Relaxed structures: Fm-3m CsF(100) on P42/mnm TiO2(100)

3 cells of CsF(100) on 4 of TiO2(100), with [001] along [001]; the film is strained by +2.8% and −0.6% in the plane and −0.2% along its normal. The learned potential PET-MAD placed the film on the substrate, for up to three pairs of terminations. DFT then relaxed up to 6 Å on each side of the interface, with the rest of the substrate held and the rest of the film rigid, and the same atoms of each slab alone.

The interface (21 Cs, 21 F, 64 O and 32 Ti atoms), relaxed in r2SCAN+rVV10:
138
Lattice="-5.9148 0 0 -2.9574 -9.175 0 0 0 51.84" pbc="T T F"
O -5.917 -7.46 6.518
O -2.959 -7.46 6.518
O -5.917 -2.873 6.518
O -2.959 -2.873 6.518
Ti -7.397 -6.964 7.493
Ti -4.44 -6.964 7.493
Ti -4.44 -2.377 7.493
Ti -1.482 -2.377 7.493
O -5.912 -5.762 8.275
O -2.955 -5.762 8.275
O -5.912 -1.175 8.275
O -2.955 -1.175 8.275
O -7.393 -8.17 8.862
O -4.435 -8.17 8.862
O -4.435 -3.583 8.862
O -1.478 -3.583 8.862
Ti -5.925 -4.62 9.735
Ti -2.967 -4.62 9.735
Ti -5.925 -0.033 9.735
Ti -2.967 -0.033 9.735
O -7.394 -5.435 10.63
O -4.437 -5.435 10.63
O -4.437 -0.848 10.63
O -1.479 -0.848 10.63
O -5.914 -7.725 11.144
O -2.957 -7.725 11.144
O -5.914 -3.138 11.144
O -2.957 -3.138 11.144
Ti -7.393 -6.881 12.049
Ti -4.436 -6.881 12.049
Ti -4.436 -2.294 12.049
Ti -1.479 -2.294 12.049
O -5.915 -5.983 12.947
O -2.957 -5.983 12.947
O -5.915 -1.396 12.947
O -2.957 -1.396 12.947
O -7.393 -8.277 13.444
O -4.436 -8.277 13.444
O -4.436 -3.689 13.444
O -1.479 -3.689 13.444
Ti -5.915 -4.588 14.342
Ti -2.957 -4.588 14.342
Ti -2.957 0 14.342
Ti 0 0 14.342
O -7.394 -5.485 15.24
O -4.436 -5.485 15.24
O -4.436 -0.898 15.24
O -1.479 -0.898 15.24
O -5.915 -7.779 15.738
O -2.957 -7.779 15.738
O -5.915 -3.192 15.738
O -2.957 -3.192 15.738
Ti -7.393 -6.881 16.636
Ti -4.436 -6.881 16.636
Ti -4.436 -2.294 16.636
Ti -1.479 -2.294 16.636
O -5.915 -5.983 17.534
O -2.957 -5.983 17.534
O -5.915 -1.396 17.534
O -2.957 -1.396 17.534
O -7.393 -8.277 18.032
O -4.436 -8.277 18.032
O -4.436 -3.689 18.032
O -1.479 -3.689 18.032
Ti -5.915 -4.588 18.93
Ti -2.957 -4.588 18.93
Ti -2.957 0 18.93
Ti 0 0 18.93
O -7.394 -5.444 19.831
O -4.435 -5.444 19.832
O -4.435 -0.856 19.826
O -1.48 -0.856 19.827
O -2.957 -3.15 20.347
O -5.915 -7.74 20.358
O -2.958 -7.743 20.361
O -5.915 -3.154 20.351
Ti -4.433 -2.323 21.245
Ti -1.481 -2.323 21.245
Ti -7.391 -6.913 21.258
Ti -4.438 -6.913 21.258
O -5.915 -5.87 22.118
O -2.958 -5.879 22.118
O -5.914 -1.288 22.092
O -2.958 -1.282 22.112
O -7.39 -8.071 22.711
O -4.44 -8.071 22.713
O -4.429 -3.479 22.697
O -1.486 -3.479 22.697
Ti -2.958 -4.676 23.497
Ti -5.915 -4.65 23.492
Ti -5.915 -0.095 23.473
Ti -2.957 -0.095 23.517
O -1.466 -0.625 24.449
O -7.388 -5.162 24.467
O -4.442 -5.162 24.467
O -4.449 -0.62 24.451
F -5.922 -8.954 27.34
F -5.922 -2.907 27.273
Cs -2.965 -2.858 27.262
Cs -2.964 -9.011 27.417
Cs -5.924 -5.946 27.37
F -2.966 -5.961 27.467
F -2.966 -2.856 30.21
Cs -5.921 -8.989 30.315
F -2.964 -9.027 30.31
F -5.924 -5.936 30.314
Cs -2.967 -5.923 30.331
Cs -5.923 -2.9 30.28
F -5.922 -8.999 33.269
Cs -2.965 -8.999 33.269
Cs -5.922 -5.941 33.269
F -2.965 -5.941 33.269
F -5.922 -2.882 33.269
Cs -2.965 -2.882 33.269
Cs -5.922 -8.999 36.239
F -2.965 -8.999 36.239
F -5.922 -5.941 36.239
Cs -2.965 -5.941 36.239
Cs -5.922 -2.882 36.239
F -2.965 -2.882 36.239
F -5.922 -8.999 39.209
Cs -2.965 -8.999 39.209
Cs -5.922 -5.941 39.209
F -2.965 -5.941 39.209
F -5.922 -2.882 39.209
Cs -2.965 -2.882 39.209
Cs -5.914 -8.991 42.185
F -2.969 -8.998 42.242
F -5.926 -5.939 42.242
Cs -2.956 -5.932 42.185
Cs -5.914 -2.874 42.185
F -2.969 -2.881 42.242
F -5.926 -9.002 45.076
F -2.969 -5.943 45.076
F -5.926 -2.885 45.076
Cs -2.966 -8.999 45.179
Cs -5.923 -5.941 45.179
Cs -2.966 -2.882 45.179

The strained slab of Fm-3m CsF(100) alone (21 Cs and 21 F atoms), relaxed in r2SCAN+rVV10:
42
Lattice="-5.9148 0 0 -2.9574 -9.175 0 0 0 32" pbc="T T F"
Cs -2.98 -9.014 7.049
Cs -5.939 -5.955 7.046
F -2.983 -5.954 7.145
F -5.937 -2.896 7.149
Cs -2.977 -2.899 7.055
F -5.941 -9.015 7.15
F -2.986 -9.017 9.993
F -5.949 -5.962 9.993
F -2.979 -2.906 9.996
Cs -5.937 -9.024 10.057
Cs -2.985 -5.971 10.051
Cs -5.929 -2.903 10.058
F -5.925 -9.009 13.044
Cs -2.967 -9.009 13.044
Cs -5.925 -5.951 13.044
F -2.967 -5.951 13.044
F -5.925 -2.893 13.044
Cs -2.967 -2.893 13.044
Cs -5.925 -9.009 16.014
F -2.967 -9.009 16.014
F -5.925 -5.951 16.014
Cs -2.967 -5.951 16.014
Cs -5.925 -2.893 16.014
F -2.967 -2.893 16.014
F -5.925 -9.009 18.983
Cs -2.967 -9.009 18.983
Cs -5.925 -5.951 18.983
F -2.967 -5.951 18.983
F -5.925 -2.893 18.983
Cs -2.967 -2.893 18.983
Cs -5.916 -9.001 21.96
F -2.971 -9.008 22.017
F -5.928 -5.95 22.017
Cs -2.958 -5.943 21.96
Cs -5.916 -2.885 21.96
F -2.971 -2.892 22.017
F -5.928 -9.012 24.851
F -2.971 -5.954 24.851
F -5.928 -2.896 24.851
Cs -2.968 -9.009 24.953
Cs -5.926 -5.951 24.953
Cs -2.968 -2.893 24.953
